Relaxed point defects in MgAl2O4 (Pnma)

Each is one defect in a periodic cell, named by the atoms that it adds and removes. Nearby atoms may have rearranged, and its site needn't be the most stable one. Unless it was free, the lattice is the bulk crystal's, which may come from another functional.

One interstitial F atom (Al32FMg16O64, charge -1), loosely relaxed in r2SCAN:
113
Lattice="-8.6614 -5.5677 0 8.6614 -5.5677 0 0 -5.5677 9.9319" pbc="T T T"
O -3.278 -4.839 0.245
O -3.288 -7.681 0.253
O 5.357 -7.64 0.288
O 5.366 -4.887 0.306
O -0.784 -10.396 0.696
O -0.781 -7.646 0.709
O -0.789 -4.888 0.704
O -0.79 -2.137 0.684
O 1.77 -2.243 0.933
Al -5.059 -7.638 1.001
Al 3.568 -7.647 1.019
Al -5.073 -4.866 1.023
Al 3.558 -4.864 1.007
Al 0.499 -3.517 1.049
Al 0.501 -9.06 1.123
Al 0.501 -6.273 1.148
Al -7.969 -6.318 1.282
O 1.76 -10.348 1.529
Mg -2.198 -9.055 1.499
Mg -2.269 -6.254 1.475
Mg 6.549 -6.256 1.471
Mg -2.242 -3.463 1.481
O 1.733 -7.65 1.642
O 1.726 -4.891 1.608
O 4.026 -9.04 2.142
O -4.456 -6.252 2.074
O 3.974 -6.252 2.147
O -4.722 -9.013 2.152
O -0.483 -11.815 2.776
O -0.281 -9.045 2.816
F -6.85 -6.851 2.808
O -0.274 -6.25 2.822
O -0.168 -3.43 2.819
O -2.633 -10.403 3.295
O -2.565 -7.663 3.28
O 6.054 -7.666 3.293
O -2.541 -4.834 3.276
Mg 2.086 -9.09 3.374
Mg 2.109 -6.218 3.438
Mg 2.053 -3.29 3.412
Al -3.846 -9.046 3.809
Al 4.84 -9.018 3.808
Al -3.75 -6.256 3.772
Al 4.814 -6.254 3.791
Al -0.784 -10.427 3.918
Al -0.733 -7.648 3.927
Al 7.892 -7.64 3.931
Al -0.711 -4.847 3.924
O 3.628 -10.411 4.276
O -5.024 -7.658 4.326
O 3.55 -7.655 4.26
O 3.549 -4.848 4.261
Mg 2.309 -11.795 4.378
O 0.983 -10.425 4.719
O 1.043 -7.656 4.681
O 1.044 -4.853 4.697
O 0.969 -13.221 4.845
O -1.056 -9.035 5.234
O 7.601 -9.049 5.235
O -1.028 -6.256 5.231
O -1.113 -11.826 5.26
O -3.605 -11.822 5.655
O -3.556 -9.058 5.682
O 5.101 -9.024 5.672
O -3.52 -6.249 5.662
Al -7.933 -9.053 6.022
Al 0.74 -9.041 5.995
Al 0.751 -6.263 5.994
Al 0.555 -11.852 6.077
Al -4.868 -10.44 6.114
Al 3.768 -7.64 6.138
Al 3.9 -10.395 6.151
Al -4.772 -7.68 6.163
Mg -2.196 -13.229 6.475
O 2.596 -11.815 6.524
Mg -2.179 -10.414 6.465
Mg 6.6 -10.445 6.482
Mg -2.061 -7.648 6.471
O 2.584 -9.068 6.633
O 2.566 -6.245 6.633
O -6.08 -9.034 6.672
O 0.239 -10.445 7.1
O 0.255 -7.652 7.096
O 0.262 -4.872 7.105
O 0.25 -13.238 7.162
O 4.693 -10.458 7.768
O -4.019 -10.433 7.757
O 4.667 -7.654 7.756
O -4.016 -7.64 7.79
O -1.779 -9.044 8.234
O -1.753 -14.623 8.265
O -1.763 -11.836 8.261
O -1.754 -6.268 8.267
Mg 2.181 -13.254 8.45
Mg -6.465 -10.459 8.44
Mg 2.182 -10.434 8.403
Mg 2.123 -7.683 8.713
Al -0.543 -13.237 8.795
Al -0.559 -10.454 8.759
Al 8.148 -10.449 8.799
Al -0.538 -7.651 8.775
Al -3.59 -11.824 8.874
Al 5.084 -11.829 8.919
Al 5.089 -9.059 8.886
Al -3.591 -9.043 8.892
O 0.684 -9.133 9.12
O 0.752 -14.601 9.208
O 0.742 -11.841 9.214
O 0.719 -6.229 9.212
O -5.328 -11.795 9.606
O 3.279 -11.84 9.611
O 3.348 -9.128 9.555
O -5.363 -9.032 9.622

One interstitial F atom (Al32FMg16O64, charge +1), loosely relaxed in r2SCAN:
113
Lattice="-8.6614 -5.5677 0 8.6614 -5.5677 0 0 -5.5677 9.9319" pbc="T T T"
O -2.847 -3.004 0.233
O -3.315 -7.711 0.263
F -3.269 -5.197 0.26
O 5.325 -4.849 0.285
O 5.3 -7.274 0.501
O -0.773 -10.459 0.706
O -0.799 -7.692 0.706
O -0.825 -4.896 0.712
O -0.702 -2.074 0.739
Al -5.091 -7.68 1.025
Al 3.536 -4.878 1.027
Al 3.487 -7.647 1.069
Al -5.194 -4.895 1.051
Al 0.536 -3.487 1.144
Al 0.469 -9.066 1.159
Al -8.132 -6.289 1.155
Al 0.475 -6.276 1.153
Mg -2.258 -9.086 1.492
Mg -2.188 -6.382 1.574
Mg 6.586 -6.22 1.625
O 1.714 -10.462 1.679
O 1.697 -7.685 1.659
O 1.701 -4.878 1.654
O 1.761 -2.098 1.689
Mg -1.977 -3.542 1.819
O 3.986 -9.076 2.128
O -4.615 -6.269 2.123
O -4.658 -9.063 2.152
O 3.876 -6.253 2.199
O -0.306 -11.853 2.838
O -0.318 -9.077 2.819
O -0.321 -6.288 2.827
O -0.27 -3.504 2.852
O -2.602 -10.478 3.283
O -2.596 -7.683 3.289
O 6.073 -7.684 3.294
O -2.582 -4.892 3.291
Mg 2.083 -9.072 3.469
Mg -6.554 -6.297 3.485
Mg 2.102 -6.28 3.457
Mg 2.113 -3.501 3.458
Al -3.837 -9.074 3.811
Al 4.802 -9.073 3.797
Al -3.833 -6.289 3.808
Al 4.801 -6.291 3.798
Al -0.742 -10.458 3.949
Al -0.751 -7.692 3.94
Al 7.932 -7.672 3.984
Al -0.728 -4.911 3.983
O 3.556 -10.474 4.249
O -5.097 -7.675 4.26
O 3.545 -7.696 4.256
O 3.553 -4.877 4.277
O 1.038 -10.471 4.682
O -7.615 -7.684 4.699
O 1.029 -7.684 4.68
O 1.042 -4.905 4.695
O -1.043 -9.082 5.241
O -1.04 -11.861 5.264
O 7.623 -9.076 5.268
O -1.045 -6.295 5.261
O 5.083 -9.082 5.645
O -3.581 -11.869 5.652
O -3.579 -9.074 5.689
O -3.567 -6.293 5.665
Al 0.76 -11.865 6.008
Al -7.905 -9.08 6.012
Al 0.745 -9.082 5.999
Al 0.748 -6.3 6.003
Al -4.859 -10.486 6.107
Al 3.808 -10.467 6.111
Al -4.84 -7.671 6.12
Al 3.799 -7.698 6.103
Mg -2.109 -10.48 6.433
Mg -2.144 -13.264 6.46
Mg 6.52 -10.466 6.474
Mg -2.089 -7.698 6.459
O 2.593 -11.865 6.635
O 2.575 -9.081 6.622
O 2.577 -6.303 6.633
O -6.061 -9.08 6.662
O 0.322 -13.258 7.128
O 0.334 -10.482 7.119
O 0.3 -7.687 7.119
O 0.31 -4.905 7.124
O -4.051 -10.548 7.778
O 4.629 -10.45 7.762
O 4.61 -7.731 7.753
O -4.024 -7.645 7.812
O -1.749 -9.149 8.077
O -1.775 -11.895 8.241
O 6.911 -9.091 8.255
O -1.762 -6.309 8.287
Mg 2.176 -13.24 8.42
Mg -6.485 -10.474 8.402
Mg 2.163 -10.463 8.412
Mg 2.172 -7.688 8.406
Al -3.613 -9.12 8.686
Al -0.528 -13.262 8.772
Al -3.611 -11.972 8.844
Al -0.541 -10.485 8.754
Al 8.145 -10.478 8.778
Al -0.536 -7.696 8.782
Al 5.053 -11.777 8.891
Al 5.056 -9.087 8.903
O 0.767 -14.641 9.242
O 0.718 -11.857 9.238
O 0.714 -9.083 9.224
O 0.768 -6.286 9.226
O -5.378 -11.847 9.643
O 3.239 -11.836 9.634
O -5.303 -9.091 9.641
O 3.243 -9.059 9.634

One interstitial F atom (Al32FMg16O64, charge +3), loosely relaxed in r2SCAN:
113
Lattice="-8.6614 -5.5677 0 8.6614 -5.5677 0 0 -5.5677 9.9319" pbc="T T T"
O 5.351 -7.675 0.276
O -3.311 -7.633 0.277
O -3.264 -4.871 0.291
O 5.358 -4.869 0.276
O -0.785 -10.44 0.719
O -0.805 -7.655 0.693
O -0.752 -4.872 0.688
O -0.808 -2.091 0.692
Al -5.086 -7.661 0.971
Al 3.576 -7.648 0.97
Al -4.98 -4.87 0.954
Al 3.577 -4.87 1.002
Al 0.396 -8.991 1.077
Al -8.271 -6.325 1.076
Al 0.512 -6.244 1.133
Al 0.512 -3.501 1.133
F 1.7 -10.431 1.391
Mg -2.331 -9.042 1.46
Mg -2.152 -6.266 1.46
Mg 6.326 -6.266 1.46
Mg -2.155 -3.477 1.459
O 1.718 -7.64 1.564
O 1.715 -2.1 1.561
O 1.75 -4.871 1.687
O -4.643 -9.039 2.128
O 4.022 -6.269 2.127
O 3.888 -9.07 2.176
O -4.777 -6.238 2.177
O -0.116 -11.804 2.841
O -0.119 -9.074 2.841
O -0.315 -6.263 2.798
O -0.315 -3.48 2.798
O -2.571 -10.439 3.228
Mg 2.078 -8.606 3.231
O -2.567 -7.685 3.24
O 6.096 -7.624 3.241
Mg -6.586 -6.709 3.232
O -2.663 -4.872 3.271
Mg 2.133 -6.137 3.487
Mg 2.133 -3.609 3.489
O 2.149 -10.441 3.848
Al -3.819 -9.058 3.793
Al 4.879 -8.966 3.764
Al -3.784 -6.343 3.764
Al 4.842 -6.252 3.793
Al -0.82 -10.439 3.875
Al -0.725 -7.653 3.927
Al 7.937 -7.658 3.928
Al -0.775 -4.872 3.925
O -5.09 -7.681 4.238
O 3.572 -7.629 4.238
O 3.583 -4.871 4.25
O 3.523 -10.438 4.404
O -7.599 -7.692 4.683
O 1.063 -7.62 4.683
O 1.032 -4.872 4.67
O 1.141 -10.439 4.85
O -0.978 -11.801 5.199
O -0.979 -9.077 5.199
O 7.601 -9.04 5.228
O -1.06 -6.271 5.228
O -3.534 -11.837 5.638
O 5.054 -9.077 5.618
O -3.535 -9.042 5.638
O -3.608 -6.233 5.619
Al -7.916 -9.067 5.989
Al 0.746 -6.243 5.989
Al 0.763 -11.911 6.062
Al -4.819 -10.44 6.126
Al 0.763 -8.967 6.062
Al -4.844 -7.666 6.113
Al 3.819 -7.644 6.113
Al 3.831 -10.439 6.258
Mg -2.13 -13.226 6.474
Mg -2.108 -10.438 6.464
Mg 6.553 -10.439 6.457
Mg -2.132 -7.651 6.472
O -6.067 -9.056 6.624
O 2.595 -6.255 6.624
O 2.588 -11.842 6.661
O 2.588 -9.035 6.661
O 0.288 -13.259 7.109
O 0.316 -10.439 7.074
O 0.289 -7.619 7.11
O 0.29 -4.871 7.096
O -3.993 -10.439 7.763
O 4.682 -10.439 7.795
O -3.999 -7.65 7.751
O 4.662 -7.659 7.751
O -1.739 -11.829 8.234
O -1.74 -9.049 8.233
O -1.75 -14.611 8.256
O -1.75 -6.266 8.256
Mg 2.204 -13.229 8.421
Mg -6.469 -10.439 8.399
Mg 2.204 -7.649 8.42
Mg 2.168 -10.438 8.464
Al -0.521 -10.439 8.75
Al 8.13 -10.44 8.749
Al -0.53 -13.22 8.753
Al -0.532 -7.659 8.752
Al -3.568 -11.834 8.864
Al 5.084 -11.837 8.884
Al -3.568 -9.042 8.864
Al 5.084 -9.04 8.884
O 0.738 -14.616 9.211
O 0.748 -11.831 9.208
O 0.747 -9.048 9.209
O 0.738 -6.264 9.212
O -5.363 -11.815 9.624
O 3.288 -11.828 9.618
O -5.362 -9.061 9.624
O 3.288 -9.047 9.619

One interstitial F atom (Al32FMg16O64, atomic moments summing to 0.9 μB), loosely relaxed in r2SCAN:
113
Lattice="-8.6614 -5.5677 0 8.6614 -5.5677 0 0 -5.5677 9.9319" pbc="T T T"
O -3.339 -7.655 0.122
O 5.37 -7.655 0.295
O -3.299 -4.872 0.278
O 5.362 -4.871 0.278
O -0.715 -7.655 0.621
O -0.753 -10.445 0.669
O -0.753 -4.866 0.67
O -0.778 -2.088 0.686
Al -5.084 -7.656 1.02
Al 3.584 -7.656 1.032
Al -5.093 -4.879 1.033
Al 3.569 -4.866 1.033
Al 0.532 -9.038 1.144
Al -8.165 -6.267 1.141
Al 0.532 -6.273 1.144
Al 0.496 -3.477 1.141
Mg -2.117 -9.123 1.246
Mg -2.118 -6.187 1.247
Mg 6.443 -6.283 1.528
Mg -2.218 -3.46 1.528
O 1.723 -10.43 1.67
O 1.745 -7.656 1.681
O 1.722 -4.882 1.67
O 1.713 -2.088 1.658
O 4.018 -9.052 2.152
O -4.71 -9.045 2.177
F -2.629 -7.655 2.215
O -4.71 -6.266 2.176
O 4.019 -6.259 2.152
O -0.349 -11.826 2.794
O -0.347 -9.029 2.806
O -0.347 -6.283 2.806
O -0.349 -3.486 2.794
O -2.609 -10.427 3.316
O 6.062 -7.656 3.287
O -2.609 -4.886 3.316
Mg -6.543 -6.268 3.434
Mg 2.119 -3.475 3.434
Mg 2.128 -9.055 3.456
Mg 2.127 -6.257 3.455
Al 4.834 -9.049 3.811
Al 4.835 -6.263 3.812
Al -0.765 -10.433 3.929
Al -3.864 -9.087 3.851
Al 7.903 -7.656 3.927
Al -3.864 -6.225 3.851
Al -0.765 -4.879 3.929
O -2.608 -7.656 4.048
Al -0.694 -7.656 3.986
O 3.549 -10.425 4.279
O -5.117 -7.655 4.291
O 3.561 -7.655 4.254
O 3.549 -4.886 4.279
O -7.636 -7.656 4.649
O 1.039 -10.448 4.654
O 1.056 -7.656 4.676
O 1.039 -4.863 4.654
O -1.048 -11.833 5.24
O 7.614 -9.046 5.24
O -1.002 -9.077 5.292
O -1.002 -6.234 5.292
O -3.572 -11.832 5.666
O -3.601 -9.081 5.728
O 5.089 -9.047 5.666
O -3.602 -6.229 5.728
Al 0.746 -11.832 5.973
Al 0.759 -9.058 5.998
Al -7.915 -9.046 5.973
Al 0.758 -6.253 5.998
Al -4.857 -10.445 6.137
Al 3.804 -10.434 6.137
Al -4.861 -7.655 6.145
Al 3.802 -7.656 6.097
Mg -2.132 -13.223 6.449
Mg -2.135 -7.656 6.44
Mg -2.124 -10.443 6.469
Mg 6.537 -10.436 6.469
O 2.569 -11.834 6.64
O 2.579 -9.05 6.622
O -6.092 -9.045 6.64
O 2.578 -6.26 6.622
O 0.297 -13.223 7.084
O 0.324 -10.448 7.106
O 0.327 -7.655 7.113
O 0.324 -4.862 7.106
O 4.594 -7.655 7.728
O -4.063 -10.441 7.798
O 4.599 -10.438 7.798
O -4.053 -7.655 7.807
O -1.749 -14.625 8.237
O -1.749 -11.821 8.238
O -1.752 -9.05 8.245
O -1.752 -6.261 8.245
Mg 2.233 -13.224 8.423
Mg 2.21 -10.451 8.421
Mg -6.452 -10.428 8.421
Mg 2.187 -7.656 8.414
Al -0.487 -13.223 8.727
Al -0.494 -10.434 8.745
Al 8.167 -10.445 8.745
Al -0.52 -7.656 8.758
Al -3.631 -11.844 8.852
Al 5.074 -11.83 8.908
Al -3.588 -9.049 8.908
Al 5.03 -9.035 8.852
O 0.786 -14.623 9.204
O 0.786 -11.823 9.204
O 0.758 -9.043 9.214
O 0.757 -6.268 9.214
O -5.399 -11.822 9.643
O 3.263 -9.057 9.644
O 3.289 -11.833 9.662
O -5.373 -9.046 9.662

One interstitial F atom (Al32FMg16O64, charge +2, atomic moments summing to 0.9 μB), loosely relaxed in r2SCAN:
113
Lattice="-8.6614 -5.5677 0 8.6614 -5.5677 0 0 -5.5677 9.9319" pbc="T T T"
O -3.314 -7.699 0.256
F -3.281 -5.139 0.261
O 5.328 -4.858 0.264
O -2.887 -2.947 0.257
O 5.402 -7.232 0.477
O -0.774 -10.464 0.715
O -0.799 -7.693 0.714
O -0.827 -4.896 0.724
O -0.732 -2.098 0.738
Al -5.088 -7.684 1.024
Al -5.186 -4.91 1.05
Al 3.551 -4.878 1.016
Al 3.417 -7.661 1.06
Al 0.549 -3.496 1.149
Al 0.461 -9.073 1.167
Al -8.122 -6.292 1.158
Al 0.472 -6.281 1.162
Mg -2.268 -9.077 1.485
Mg -2.189 -6.381 1.585
O 1.726 -10.457 1.681
O 1.691 -7.693 1.681
Mg 6.627 -6.196 1.688
O 1.72 -4.899 1.659
O 1.759 -2.103 1.68
Mg -1.955 -3.561 1.849
O -4.638 -9.072 2.139
O 4.051 -9.07 2.079
O -4.61 -6.276 2.119
O 3.945 -6.286 2.149
O -0.288 -11.858 2.842
O -0.308 -9.081 2.835
O -0.318 -6.291 2.832
O -0.25 -3.511 2.861
O -2.593 -10.482 3.285
O -2.594 -7.688 3.287
O 6.087 -7.688 3.288
O -2.579 -4.898 3.291
Mg 2.045 -9.082 3.497
Mg -6.563 -6.302 3.493
Mg 2.08 -6.288 3.481
Mg 2.109 -3.508 3.467
Al -3.834 -9.077 3.805
Al 4.801 -9.077 3.787
Al -3.836 -6.294 3.803
Al 4.815 -6.301 3.796
Al -0.757 -7.692 3.948
Al -0.741 -10.459 3.963
Al 7.941 -7.677 3.993
Al -0.723 -4.918 3.992
O 3.546 -10.469 4.226
O 3.54 -7.698 4.226
O 3.554 -4.898 4.246
O -5.103 -7.683 4.251
O 1.03 -10.473 4.699
O -7.615 -7.686 4.71
O 1.021 -7.685 4.692
O 1.044 -4.907 4.706
O -1.045 -11.866 5.267
O -1.055 -9.081 5.257
O 7.622 -9.079 5.272
O -1.051 -6.293 5.268
O -3.588 -11.875 5.641
O 5.072 -9.08 5.63
O -3.588 -9.082 5.685
O -3.584 -6.29 5.657
Al 0.748 -11.863 6.015
Al -7.91 -9.081 6.019
Al 0.734 -9.08 6.009
Al 0.742 -6.3 6.011
Al -4.867 -10.493 6.091
Al 3.794 -10.461 6.094
Al -4.851 -7.673 6.107
Al 3.793 -7.701 6.089
Mg -2.114 -10.492 6.432
Mg -2.153 -13.269 6.456
Mg 6.511 -10.457 6.457
Mg -2.101 -7.679 6.451
O 2.584 -11.861 6.64
O 2.565 -9.08 6.619
O 2.575 -6.306 6.627
O -6.06 -9.081 6.664
O 0.322 -13.256 7.139
O 0.303 -10.476 7.128
O 0.293 -7.687 7.125
O 0.316 -4.905 7.136
O 4.619 -10.431 7.742
O 4.609 -7.727 7.742
O -4.042 -10.556 7.762
O -4.011 -7.635 7.801
O -1.77 -9.117 8.174
O -1.776 -11.881 8.259
O 6.908 -9.085 8.257
O -1.764 -6.303 8.285
Mg 2.148 -13.235 8.389
Mg -6.503 -10.482 8.391
Mg 2.164 -10.46 8.405
Mg 2.194 -7.689 8.4
Al -3.649 -9.124 8.65
Al -0.534 -13.261 8.78
Al -3.609 -11.971 8.838
Al 5.048 -11.748 8.843
Al -0.536 -10.485 8.775
Al 8.136 -10.47 8.782
Al -0.505 -7.679 8.781
Al 5.057 -9.075 8.889
O 0.724 -11.855 9.248
O 0.722 -9.084 9.232
O 0.763 -6.292 9.236
O 0.774 -14.643 9.252
O 3.259 -11.869 9.631
O -5.373 -11.84 9.638
O -5.285 -9.077 9.634
O 3.25 -9.067 9.63
